Relaxed structures from a DFT study of a Si dangling bond (backed by three N) near the interface of Si3N4 on the polar faces of GaN

They can include metastable forms and reference structures, such as a clean host or a free molecule. Learned potentials proposed many of the starting structures, and made any amorphous part.

A reaction's end (Ga75H22N146Si50, net moment 1 μB), relaxed in r2SCAN:
293
Lattice="11.4786 0 0 -0.4415 11.4701 0 -0.2932 -0.2245 23.9293" pbc="T T T"
H 7.255 10.29 0.023
N 10.162 1.232 0.443
N 0.037 6.63 0.542
N 9.187 4.405 0.684
N 1.688 0.432 0.84
N 6.994 1.966 0.794
N 3.838 2.71 0.841
N 0.765 3.567 0.836
N 6.134 4.987 0.763
N 2.169 8.857 0.838
N 10.543 9.637 0.783
N 4.305 11.089 0.78
N 3.058 5.772 0.882
N 8.311 7.358 0.93
N 5.28 8.079 0.91
N 7.423 10.404 1.012
Ga 8.739 2.5 1.25
Ga 10.14 7.841 1.347
Ga 9.236 10.974 1.317
Ga 6.532 0.272 1.444
Ga 0.405 1.679 1.358
Ga 5.691 3.17 1.404
Ga 10.953 4.875 1.418
Ga 4.757 6.263 1.419
Ga 1.784 7.029 1.371
Ga 0.844 10.184 1.389
Ga 3.375 0.898 1.457
Ga 2.584 4.08 1.472
Ga 7.85 5.563 1.457
Ga 3.923 9.335 1.492
Ga 7.009 8.616 1.569
N 0.358 1.742 3.335
N 8.798 2.505 3.268
N 10.97 4.833 3.339
N 10.11 7.847 3.31
N 9.223 10.939 3.297
N 6.535 0.196 3.398
N 3.476 0.947 3.406
N 5.655 3.26 3.367
N 2.571 4 3.412
N 7.878 5.55 3.379
N 4.817 6.316 3.388
N 1.694 7.09 3.354
N 3.912 9.364 3.412
N 0.817 10.124 3.362
N 7.008 8.614 3.47
Ga 1.683 0.451 3.989
Ga 10.094 1.238 3.99
Ga 7.014 1.996 3.957
Ga 3.903 2.733 4.029
Ga 0.804 3.509 3.999
Ga 9.213 4.268 3.981
Ga 6.105 5.029 4.019
Ga 3.026 5.806 3.984
Ga -0.05 6.602 4.017
Ga 8.356 7.334 4.018
Ga 2.124 8.863 4.022
Ga 10.533 9.647 3.976
Ga 7.459 10.43 4.008
Ga 5.232 8.083 4.059
Ga 4.347 11.157 4.055
N 7.009 1.988 5.929
N 9.217 4.275 5.932
N 3.023 5.805 5.948
N 10.53 9.648 5.936
N 1.689 0.458 5.961
N 10.095 1.224 5.955
N 3.904 2.743 5.979
N 0.81 3.51 5.954
N 6.117 5.032 5.961
N -0.065 6.583 5.963
N 8.346 7.344 5.959
N 5.228 8.096 5.992
N 2.131 8.876 5.97
N 7.456 10.416 5.959
N 4.345 11.16 5.999
Ga 6.561 0.209 6.598
Ga 3.447 0.965 6.621
Ga 0.381 1.732 6.624
Ga 8.764 2.493 6.585
Ga 5.675 3.244 6.592
Ga 2.578 4.024 6.6
Ga 10.981 4.789 6.591
Ga 7.886 5.553 6.563
Ga 4.786 6.299 6.599
Ga 1.714 7.086 6.593
Ga 10.105 7.878 6.602
Ga 7.006 8.625 6.576
Ga 3.896 9.371 6.612
Ga 0.81 10.152 6.62
Ga 9.218 10.912 6.609
N 8.76 2.497 8.537
N 5.668 3.237 8.543
N 10.993 4.791 8.543
N 7.881 5.566 8.5
N 4.79 6.289 8.546
N 1.718 7.089 8.535
N 6.998 8.628 8.519
N 6.549 0.195 8.56
N 3.446 0.968 8.576
N 0.39 1.728 8.597
N 2.578 4.019 8.558
N 10.111 7.905 8.55
N 3.893 9.357 8.551
N 0.818 10.15 8.592
N 9.216 10.91 8.57
Ga 9.206 4.301 9.127
Ga -0.053 6.601 9.138
Ga 8.336 7.355 9.12
Ga 5.235 8.083 9.139
Ga 10.087 1.228 9.195
Ga 6.994 1.98 9.188
Ga 3.898 2.751 9.216
Ga 0.834 3.515 9.242
Ga 6.13 5.018 9.156
Ga 3.014 5.801 9.198
Ga 2.135 8.86 9.222
Ga 7.445 10.398 9.186
Ga 4.319 11.142 9.175
Ga 1.708 0.443 9.284
Ga 10.547 9.681 9.284
N 8.345 7.377 11.034
N 10.064 1.243 11.135
N 9.199 4.341 11.051
N 6.142 4.985 11.107
N 3.006 5.802 11.143
N -0.058 6.635 11.057
N 5.246 8.047 11.075
N 4.277 11.094 11.111
N 6.994 1.961 11.155
N 3.897 2.758 11.171
N 0.828 3.527 11.239
N 2.146 8.833 11.179
N 7.431 10.394 11.154
N 1.719 0.429 11.267
N 10.555 9.743 11.316
Ga 6.477 0.155 11.713
Ga 8.774 2.565 11.696
Ga 10.961 4.868 11.652
Ga 7.872 5.623 11.714
Ga 4.798 6.252 11.703
Ga 10.092 7.898 11.73
Ga 6.999 8.587 11.701
Ga 3.933 9.283 11.749
Ga 5.669 3.219 11.774
Ga 1.676 7.051 11.815
Ga 3.492 0.965 11.863
Ga 0.351 1.712 11.853
Ga 2.604 4.053 11.923
Ga 9.128 11 11.867
Ga 0.93 10.104 12.009
H 3.773 1.122 13.444
H 0.207 1.52 13.39
N 6.102 -0.012 13.543
N 8.945 2.949 13.548
N 10.793 5.198 13.584
N 8.081 5.774 13.63
N 5.012 6.099 13.599
N 9.997 7.819 13.627
N 6.983 8.28 13.59
N 1.402 7.123 13.738
N 4.058 8.678 13.742
N 2.95 4.272 13.798
N 9.025 -0.011 13.93
N 5.578 3.131 13.862
H -0.015 4.534 14.002
N 1.567 9.811 13.957
H 6.55 3.379 14.086
Si 9.149 4.571 14.079
Si 8.4 7.418 14.146
H 4.263 9.615 14.123
Si 5.495 7.607 14.192
Si -0.219 6.835 14.262
H 0.446 2.657 14.448
Si 4.556 4.646 14.353
Si 2.384 8.332 14.479
H 9.323 10.962 14.479
Si 5.593 1.321 14.568
Si 6.959 11.167 14.614
Si 8.833 1.71 14.707
N 0.55 3.395 15.149
Si 0.893 10.593 15.25
N 7.253 1.367 15.273
Si 2.174 3.9 15.265
N 1.519 0.8 15.502
N 9.201 4.323 15.746
N 10.668 10.639 15.674
N 3.366 2.731 15.845
N 4.653 0.449 15.9
N 10.094 1.831 15.906
N 5.693 7.642 15.904
N 8.468 7.855 15.853
N 6.588 10.167 15.924
N -0.39 6.783 16.011
N 4.709 4.826 16.084
Si 10.611 3.454 16.17
N 2.804 8.034 16.168
Si -0.105 0.799 16.278
Si 3.018 1.169 16.276
H 9.043 5.113 16.358
N 1.952 5.247 16.399
Si 7.038 8.582 16.439
Si 9.803 7.579 16.895
Si 4.375 7.92 16.9
N 1.287 10.022 16.892
Si 5.27 10.857 16.914
Si 4.539 3.333 16.976
H 6.423 2.051 17.057
Si 0.497 5.746 17.149
Si 3.448 5.385 17.202
Si -0.366 10.191 17.295
N 4.247 9.57 17.528
N 11.071 4.202 17.61
Si 2.51 9.161 17.598
N 5.698 2.353 17.713
H 6.803 6.038 17.838
N 2.593 1.344 17.925
N 10.299 8.91 17.937
N -0.146 0.31 18.001
N 9.391 6.428 18.084
N 4.067 6.689 18.1
N 6.854 0.113 18.169
N 3.503 3.992 18.197
N 7.087 8.761 18.151
H 2.045 0.604 18.338
H 8.746 2.128 18.639
N 0.595 6.744 18.582
Si 7.921 5.984 18.792
Si 2.672 2.723 18.934
Si 7.372 10.354 18.878
Si 10.059 3.878 19.047
Si 5.914 1.268 19.146
N 9.64 2.197 19.118
N 8.351 4.417 19.328
N 2.105 8.842 19.332
Si 10.362 0.678 19.417
Si 10.56 6.504 19.37
N 8.978 10.666 19.502
Si 10.107 9.289 19.641
Si 6.502 8.119 19.717
Si 4.273 6.273 19.826
N 4.978 -0.069 19.948
Si 1.597 7.26 19.931
N 1.295 3.02 19.96
N 3.809 2.294 20.123
N 10.923 4.969 20.073
N 5.424 4.905 20.193
N 2.554 5.847 20.249
N 7.496 6.854 20.246
N 9.893 7.765 20.314
N 4.893 7.923 20.265
N 6.641 9.749 20.316
N 6.395 2.468 20.364
Si 7.121 4.024 20.437
N 2.14 0.313 20.505
Si 1.122 4.647 20.605
N -0.03 9.882 20.594
Si 1.716 10.058 20.578
Si 3.774 0.732 20.796
Si 4.892 3.36 20.76
Si 4.784 9.736 20.797
N 10.988 0.93 21.133
Si 1.128 1.593 21.051
H -0.39 10.695 21.111
N 0.695 7.361 21.55
Si 8.691 7.366 21.471
H 0.154 8.225 21.509
N 3.139 9.878 21.668
Si 7.26 10.091 21.916
N 8.364 0.282 22.148
N 7.376 4.282 22.17
N 0.779 4.827 22.319
N 8.205 8.742 22.321
N 4.513 3.624 22.419
N 9.548 6.023 22.363
N 5.53 10.142 22.402
H 7.566 0.819 22.508
N 4.076 0.932 22.473
Si 9.806 1.255 22.499
N 1.674 2.294 22.537
N 10.129 3.03 22.521
H 3.495 7.445 22.466
Si -0.162 6.235 22.646
Si 8.977 4.39 22.836
H 3.321 6.799 22.797
Si 5.787 4.732 22.93
Si 3.423 2.395 23.05
Si 0.385 3.35 23.043
Si 4.052 10.821 22.959
H 1.933 8.629 23.745
H 10.18 9.397 23.691
H 7.957 7.286 23.848
H 5.027 7.895 23.82

A reaction's end (Ga75H22N146Si50, net moment 1 μB), relaxed in r2SCAN:
293
Lattice="11.4786 0 0 -0.4415 11.4701 0 -0.2932 -0.2245 23.9293" pbc="T T T"
H 7.238 10.292 0.016
N 10.158 1.233 0.439
N 0.033 6.629 0.547
N 9.184 4.407 0.685
N 1.684 0.431 0.842
N 6.989 1.966 0.797
N 3.834 2.707 0.843
N 0.761 3.566 0.837
N 6.128 4.982 0.768
N 2.162 8.857 0.837
N 10.535 9.635 0.783
N 4.302 11.087 0.781
N 3.052 5.774 0.867
N 8.305 7.356 0.934
N 5.245 8.085 0.928
N 7.414 10.4 1.004
Ga 8.735 2.5 1.248
Ga 9.228 10.972 1.312
Ga 6.528 0.271 1.445
Ga 0.4 1.678 1.358
Ga 5.686 3.165 1.414
Ga 10.95 4.875 1.42
Ga 4.745 6.261 1.418
Ga 1.782 7.029 1.37
Ga 10.136 7.841 1.353
Ga 0.835 10.183 1.386
Ga 3.37 0.895 1.459
Ga 2.581 4.083 1.467
Ga 7.845 5.558 1.462
Ga 3.904 9.345 1.511
Ga 6.993 8.613 1.562
N 0.353 1.741 3.336
N 8.794 2.505 3.267
N 10.966 4.833 3.34
N 10.105 7.847 3.313
N 9.217 10.938 3.294
N 6.53 0.196 3.399
N 3.471 0.947 3.408
N 5.65 3.258 3.372
N 2.568 4.002 3.409
N 7.873 5.549 3.382
N 4.812 6.315 3.389
N 1.691 7.09 3.355
N 3.903 9.367 3.425
N 0.811 10.123 3.361
N 7.001 8.612 3.466
Ga 1.678 0.45 3.989
Ga 10.089 1.237 3.989
Ga 7.011 1.995 3.959
Ga 3.897 2.733 4.031
Ga 0.8 3.509 3.998
Ga 9.209 4.267 3.982
Ga 6.099 5.029 4.021
Ga 3.022 5.806 3.986
Ga -0.054 6.602 4.018
Ga 8.35 7.335 4.018
Ga 2.115 8.863 4.027
Ga 10.527 9.648 3.975
Ga 7.454 10.428 4.006
Ga 5.226 8.083 4.059
Ga 4.342 11.16 4.061
N 7.006 1.987 5.93
N 9.214 4.275 5.933
N 3.019 5.805 5.95
N 10.526 9.648 5.936
N 1.685 0.457 5.961
N 10.091 1.224 5.954
N 3.9 2.743 5.98
N 0.807 3.51 5.954
N 6.113 5.032 5.963
N -0.068 6.583 5.964
N 8.342 7.344 5.958
N 5.225 8.096 5.993
N 2.126 8.876 5.974
N 7.452 10.415 5.958
N 4.342 11.161 6.003
Ga 6.559 0.209 6.6
Ga 3.443 0.966 6.623
Ga 0.378 1.732 6.624
Ga 8.762 2.493 6.585
Ga 5.672 3.243 6.592
Ga 2.574 4.024 6.601
Ga 10.978 4.788 6.591
Ga 7.883 5.553 6.564
Ga 4.782 6.3 6.6
Ga 1.71 7.086 6.596
Ga 10.102 7.879 6.601
Ga 7.002 8.625 6.576
Ga 3.892 9.371 6.612
Ga 0.806 10.152 6.622
Ga 9.214 10.912 6.609
N 8.759 2.498 8.538
N 5.667 3.237 8.543
N 10.992 4.791 8.543
N 7.88 5.566 8.5
N 4.788 6.289 8.547
N 1.717 7.089 8.536
N 6.996 8.628 8.52
N 6.547 0.195 8.561
N 3.444 0.968 8.578
N 0.388 1.729 8.597
N 2.576 4.019 8.559
N 10.109 7.906 8.55
N 3.891 9.358 8.551
N 0.816 10.15 8.593
N 9.214 10.91 8.57
Ga 9.205 4.302 9.128
Ga -0.054 6.602 9.138
Ga 8.334 7.355 9.12
Ga 5.234 8.083 9.14
Ga 10.086 1.228 9.195
Ga 6.993 1.98 9.188
Ga 3.897 2.751 9.217
Ga 0.833 3.515 9.242
Ga 6.128 5.018 9.156
Ga 3.013 5.801 9.199
Ga 2.133 8.86 9.223
Ga 7.444 10.398 9.187
Ga 4.317 11.142 9.176
Ga 1.706 0.444 9.286
Ga 10.545 9.681 9.284
N 8.346 7.378 11.035
N 10.064 1.244 11.135
N 9.198 4.341 11.051
N 6.143 4.986 11.107
N 3.006 5.803 11.144
N -0.058 6.636 11.057
N 5.247 8.048 11.076
N 4.277 11.095 11.111
N 6.994 1.962 11.155
N 3.897 2.758 11.171
N 0.828 3.528 11.239
N 2.147 8.833 11.179
N 7.431 10.395 11.155
N 1.719 0.43 11.269
N 10.555 9.744 11.317
Ga 6.477 0.156 11.712
Ga 8.774 2.566 11.697
Ga 10.961 4.869 11.652
Ga 7.872 5.624 11.715
Ga 4.798 6.253 11.703
Ga 10.093 7.899 11.73
Ga 6.999 8.588 11.702
Ga 3.933 9.284 11.749
Ga 5.669 3.219 11.773
Ga 1.677 7.051 11.815
Ga 3.492 0.966 11.864
Ga 0.351 1.713 11.854
Ga 2.604 4.053 11.923
Ga 9.128 11.001 11.867
Ga 0.93 10.104 12.01
H 3.775 1.123 13.445
H 0.206 1.521 13.391
N 6.103 -0.011 13.543
N 8.947 2.95 13.549
N 10.795 5.199 13.584
N 8.083 5.775 13.631
N 5.014 6.1 13.599
N 10 7.819 13.628
N 6.986 8.281 13.591
N 1.405 7.123 13.738
N 4.061 8.678 13.742
N 2.953 4.272 13.796
N 9.027 -0.009 13.929
N 5.58 3.131 13.861
H -0.013 4.534 14.002
N 1.57 9.811 13.956
H 6.552 3.378 14.083
Si 9.151 4.572 14.08
Si 8.404 7.418 14.146
H 4.265 9.616 14.123
Si 5.498 7.607 14.192
Si -0.215 6.835 14.262
H 0.447 2.657 14.448
Si 4.559 4.646 14.352
Si 2.386 8.332 14.479
H 9.325 10.963 14.478
Si 5.595 1.322 14.568
Si 6.961 11.169 14.613
Si 8.835 1.711 14.707
N 0.552 3.396 15.149
Si 0.896 10.594 15.248
N 7.255 1.368 15.272
Si 2.177 3.9 15.263
N 1.522 0.802 15.498
N 9.205 4.326 15.747
N 10.671 10.64 15.673
N 3.369 2.732 15.845
N 4.655 0.451 15.899
N 10.096 1.832 15.906
N 5.697 7.643 15.904
N 8.473 7.855 15.853
N 6.59 10.169 15.921
N -0.383 6.785 16.012
N 4.713 4.826 16.083
Si 10.614 3.456 16.171
N 2.806 8.035 16.168
Si -0.102 0.801 16.275
Si 3.02 1.17 16.274
H 9.047 5.116 16.359
N 1.958 5.247 16.394
Si 7.042 8.584 16.436
Si 9.809 7.581 16.895
Si 4.378 7.921 16.899
N 1.292 10.025 16.891
Si 5.272 10.858 16.913
Si 4.542 3.334 16.975
H 6.427 2.054 17.058
Si 0.506 5.746 17.148
Si 3.452 5.386 17.2
Si -0.361 10.195 17.294
N 4.25 9.571 17.526
N 11.077 4.203 17.611
Si 2.513 9.162 17.599
N 5.7 2.355 17.713
N 2.591 1.345 17.922
H 6.811 6.047 17.852
N 10.307 8.912 17.936
N -0.141 0.314 17.998
N 9.402 6.428 18.084
N 4.069 6.689 18.099
N 7.093 8.767 18.146
N 6.855 0.117 18.167
N 3.504 3.995 18.197
H 2.044 0.605 18.335
H 8.745 2.134 18.645
N 0.614 6.739 18.584
Si 7.934 5.992 18.801
Si 2.677 2.722 18.931
Si 7.377 10.36 18.873
Si 10.065 3.881 19.05
Si 5.912 1.27 19.146
N 9.644 2.201 19.116
N 8.359 4.425 19.339
N 2.109 8.844 19.333
Si 10.366 0.681 19.414
Si 10.576 6.502 19.365
N 8.984 10.669 19.496
Si 10.118 9.293 19.641
Si 6.51 8.127 19.709
Si 4.28 6.276 19.826
N 4.982 -0.075 19.949
Si 1.61 7.263 19.941
N 1.309 3.022 19.967
N 3.826 2.284 20.106
N 10.934 4.969 20.075
N 5.43 4.905 20.192
N 7.514 6.873 20.249
N 2.571 5.857 20.273
N 9.921 7.763 20.308
N 4.899 7.927 20.253
N 6.647 9.755 20.312
N 6.404 2.469 20.363
Si 7.124 4.028 20.441
N 2.146 0.312 20.508
Si 1.131 4.648 20.614
N -0.023 9.886 20.597
Si 1.723 10.056 20.583
Si 3.78 0.729 20.794
Si 4.897 3.357 20.754
Si 4.791 9.732 20.798
N 10.99 0.936 21.131
Si 1.132 1.591 21.053
H -0.384 10.697 21.115
Si 8.719 7.391 21.465
H 0.171 8.229 21.524
N 0.713 7.366 21.567
N 3.146 9.864 21.674
Si 7.283 10.119 21.903
N 8.361 0.312 22.131
N 7.371 4.286 22.176
N 0.78 4.827 22.323
N 8.279 8.803 22.291
N 4.508 3.596 22.414
N 9.55 6.034 22.365
N 5.544 10.145 22.4
N 4.073 0.92 22.474
H 7.556 0.854 22.468
Si 9.806 1.266 22.495
N 1.671 2.289 22.54
N 10.128 3.037 22.521
H 5.994 6.814 22.593
H 6.324 7.512 22.59
Si -0.156 6.237 22.652
Si 8.974 4.399 22.837
Si 5.769 4.692 22.941
Si 0.383 3.35 23.045
Si 4.057 10.812 22.959
Si 3.416 2.379 23.053
H 1.933 8.631 23.744
H 10.161 9.391 23.691
H 4.985 7.922 23.839
H 7.967 7.259 23.852

A reaction's end (Ga75H22N146Si50, net moment 1 μB), relaxed in r2SCAN:
293
Lattice="11.4786 0 0 -0.4415 11.4701 0 -0.2932 -0.2245 23.9293" pbc="T T T"
H 7.301 10.259 0.003
N 10.166 1.225 0.431
N 0.048 6.623 0.548
N 9.189 4.395 0.691
N 1.696 0.426 0.837
N 7.002 1.957 0.79
N 3.846 2.708 0.838
N 0.772 3.563 0.836
N 6.145 4.974 0.768
N 2.18 8.85 0.829
N 10.555 9.627 0.787
N 4.311 11.084 0.773
N 3.07 5.77 0.865
N 5.28 8.07 0.891
N 8.329 7.335 0.964
N 7.436 10.387 0.995
Ga 8.746 2.492 1.249
Ga 9.248 10.965 1.314
Ga 6.544 0.259 1.429
Ga 0.412 1.673 1.35
Ga 5.7 3.162 1.405
Ga 10.958 4.87 1.42
Ga 4.764 6.253 1.415
Ga 1.796 7.022 1.366
Ga 10.156 7.83 1.355
Ga 0.856 10.177 1.388
Ga 3.381 0.896 1.453
Ga 2.592 4.081 1.466
Ga 7.856 5.54 1.485
Ga 3.93 9.331 1.486
Ga 7.015 8.601 1.56
N 0.364 1.736 3.33
N 8.804 2.498 3.267
N 10.975 4.827 3.341
N 10.118 7.843 3.317
N 9.231 10.933 3.293
N 6.544 0.188 3.387
N 3.483 0.942 3.402
N 5.662 3.253 3.366
N 2.579 3.997 3.407
N 7.882 5.537 3.399
N 4.825 6.311 3.385
N 1.702 7.085 3.351
N 3.92 9.358 3.406
N 0.825 10.119 3.36
N 7.012 8.607 3.462
Ga 1.69 0.447 3.985
Ga 10.101 1.232 3.989
Ga 7.02 1.988 3.954
Ga 3.909 2.729 4.026
Ga 0.811 3.504 3.995
Ga 9.221 4.258 3.988
Ga 6.107 5.021 4.026
Ga 3.033 5.802 3.983
Ga -0.041 6.597 4.018
Ga 8.362 7.329 4.019
Ga 2.132 8.857 4.019
Ga 10.541 9.643 3.976
Ga 7.466 10.422 4.002
Ga 4.355 11.152 4.049
Ga 5.238 8.078 4.056
N 7.013 1.983 5.926
N 9.223 4.27 5.937
N 3.028 5.802 5.947
N 10.535 9.645 5.935
N 1.693 0.455 5.957
N 10.1 1.22 5.953
N 3.908 2.74 5.976
N 0.815 3.507 5.951
N 6.119 5.028 5.965
N -0.059 6.579 5.964
N 8.35 7.341 5.959
N 5.233 8.093 5.989
N 2.137 8.873 5.967
N 7.461 10.412 5.954
N 4.35 11.157 5.993
Ga 6.566 0.206 6.596
Ga 3.452 0.963 6.618
Ga 0.386 1.729 6.622
Ga 8.769 2.488 6.585
Ga 5.679 3.239 6.591
Ga 2.582 4.021 6.598
Ga 10.987 4.785 6.592
Ga 7.89 5.55 6.563
Ga 4.789 6.297 6.6
Ga 1.719 7.084 6.593
Ga 10.11 7.876 6.601
Ga 7.01 8.623 6.574
Ga 3.901 9.369 6.609
Ga 0.815 10.149 6.619
Ga 9.222 10.909 6.608
N 8.763 2.496 8.537
N 5.671 3.236 8.542
N 10.997 4.79 8.543
N 7.884 5.565 8.499
N 4.792 6.289 8.546
N 1.721 7.089 8.534
N 10.113 7.905 8.55
N 7 8.628 8.518
N 3.895 9.357 8.548
N 6.551 0.195 8.557
N 3.449 0.967 8.573
N 0.393 1.728 8.595
N 2.58 4.019 8.556
N 0.821 10.149 8.59
N 9.219 10.909 8.568
Ga 9.209 4.301 9.127
Ga -0.05 6.601 9.138
Ga 8.338 7.355 9.119
Ga 5.237 8.083 9.138
Ga 10.09 1.228 9.195
Ga 6.997 1.979 9.187
Ga 3.9 2.751 9.215
Ga 0.837 3.514 9.242
Ga 6.132 5.017 9.155
Ga 3.016 5.8 9.197
Ga 2.137 8.86 9.222
Ga 7.447 10.398 9.185
Ga 4.321 11.142 9.172
Ga 1.711 0.443 9.282
Ga 10.55 9.68 9.283
N 8.347 7.38 11.033
N 10.065 1.245 11.134
N 9.2 4.343 11.05
N 6.144 4.988 11.105
N 3.006 5.804 11.142
N -0.057 6.637 11.056
N 5.247 8.05 11.073
N 4.277 11.096 11.107
N 6.995 1.964 11.154
N 3.897 2.76 11.17
N 0.828 3.529 11.238
N 2.146 8.836 11.179
N 7.431 10.397 11.153
N 1.719 0.43 11.265
N 10.556 9.745 11.315
Ga 6.477 0.159 11.708
Ga 8.776 2.567 11.697
Ga 10.962 4.87 11.653
Ga 7.873 5.626 11.714
Ga 4.798 6.254 11.699
Ga 10.094 7.9 11.73
Ga 7 8.59 11.699
Ga 3.933 9.286 11.747
Ga 5.669 3.222 11.773
Ga 1.677 7.053 11.816
Ga 3.492 0.967 11.86
Ga 0.352 1.713 11.853
Ga 2.603 4.055 11.923
Ga 9.128 11.003 11.866
Ga 0.929 10.107 12.011
H 3.768 1.126 13.443
H 0.21 1.52 13.39
N 6.096 -0.002 13.538
N 8.948 2.954 13.548
N 10.794 5.204 13.585
N 8.081 5.778 13.63
N 5.009 6.104 13.595
N 9.997 7.823 13.626
N 6.982 8.283 13.589
N 1.402 7.128 13.737
N 4.055 8.684 13.739
N 2.942 4.28 13.797
N 9.023 -0.004 13.929
N 5.572 3.139 13.861
H -0.016 4.538 14.005
N 1.559 9.816 13.963
H 6.543 3.388 14.088
Si 9.15 4.576 14.08
Si 8.401 7.422 14.146
H 4.261 9.621 14.121
Si 5.492 7.612 14.187
Si -0.218 6.841 14.265
Si 4.548 4.653 14.351
H 0.443 2.656 14.453
Si 2.38 8.338 14.479
H 9.316 10.965 14.481
Si 5.586 1.33 14.564
Si 6.953 11.179 14.607
Si 8.83 1.717 14.708
N 0.544 3.398 15.151
N 7.247 1.377 15.267
Si 2.165 3.91 15.267
Si 0.881 10.591 15.259
N 1.507 0.799 15.509
N 9.201 4.329 15.747
N 10.657 10.635 15.69
N 3.355 2.737 15.844
N 4.645 0.458 15.894
N 10.088 1.834 15.911
N 5.689 7.65 15.897
N 8.468 7.863 15.852
N 6.579 10.177 15.911
N -0.388 6.796 16.015
N 4.698 4.834 16.081
Si 10.609 3.457 16.174
N 2.8 8.041 16.167
Si -0.116 0.798 16.288
Si 3.009 1.175 16.275
H 9.045 5.12 16.358
N 1.942 5.257 16.401
Si 7.034 8.593 16.422
Si 9.803 7.588 16.9
Si 4.372 7.928 16.895
N 1.278 10.021 16.902
Si 5.263 10.866 16.907
Si 4.527 3.342 16.973
H 6.413 2.063 17.053
Si 3.44 5.395 17.2
Si 0.488 5.755 17.162
Si -0.373 10.192 17.314
N 4.243 9.578 17.525
N 11.069 4.205 17.615
Si 2.506 9.165 17.603
N 5.687 2.363 17.709
H 6.826 6.012 17.764
N 2.587 1.349 17.926
N -0.153 0.313 18.011
N 10.289 8.912 17.957
N 9.403 6.429 18.082
N 4.066 6.698 18.097
N 7.074 8.783 18.13
N 6.848 0.129 18.157
N 3.49 4.001 18.194
H 2.039 0.61 18.339
N 0.587 6.747 18.602
H 8.732 2.137 18.666
Si 7.918 5.982 18.75
Si 2.665 2.73 18.933
Si 7.366 10.368 18.859
Si 5.907 1.28 19.14
N 9.636 2.203 19.127
Si 10.055 3.884 19.052
N 8.348 4.426 19.324
N 2.105 8.847 19.337
Si 10.355 0.681 19.424
Si 10.543 6.514 19.396
N 8.965 10.67 19.516
Si 6.487 8.135 19.682
Si 10.085 9.273 19.668
Si 4.274 6.277 19.822
N 4.969 -0.063 19.94
Si 1.598 7.265 19.942
N 1.291 3.022 19.962
N 3.804 2.301 20.121
N 10.921 4.97 20.081
N 5.422 4.902 20.166
N 7.481 6.87 20.171
N 2.564 5.86 20.266
N 4.888 7.933 20.264
N 6.623 9.767 20.294
N 6.395 2.477 20.359
Si 7.112 4.044 20.43
N 9.853 7.754 20.354
N 2.136 0.312 20.507
Si 1.12 4.65 20.609
N -0.039 9.879 20.602
Si 1.708 10.057 20.585
Si 3.769 0.74 20.79
Si 4.892 3.366 20.754
Si 4.768 9.736 20.787
N 10.986 0.934 21.138
Si 1.128 1.594 21.053
H -0.397 10.691 21.12
Si 8.601 7.339 21.521
H 0.146 8.221 21.517
N 0.702 7.366 21.56
N 3.137 9.871 21.676
Si 7.232 10.216 21.865
N 8.334 0.377 22.111
N 7.368 4.302 22.171
N 0.793 4.828 22.322
N 8.33 8.928 22.255
N 4.523 3.623 22.416
N 9.572 6.013 22.372
N 5.535 10.165 22.386
N 4.076 0.933 22.467
H 7.547 0.923 22.483
Si 9.809 1.284 22.493
N 1.678 2.294 22.537
N 10.133 3.043 22.524
H 7.315 7.183 22.487
H 5.448 6.098 22.566
Si -0.154 6.231 22.648
Si 8.977 4.4 22.842
Si 5.789 4.714 22.946
Si 3.431 2.399 23.045
Si 0.393 3.355 23.044
Si 4.046 10.825 22.953
H 1.94 8.623 23.736
H 10.199 9.392 23.695
H 5.024 7.89 23.8
H 7.947 7.145 23.872
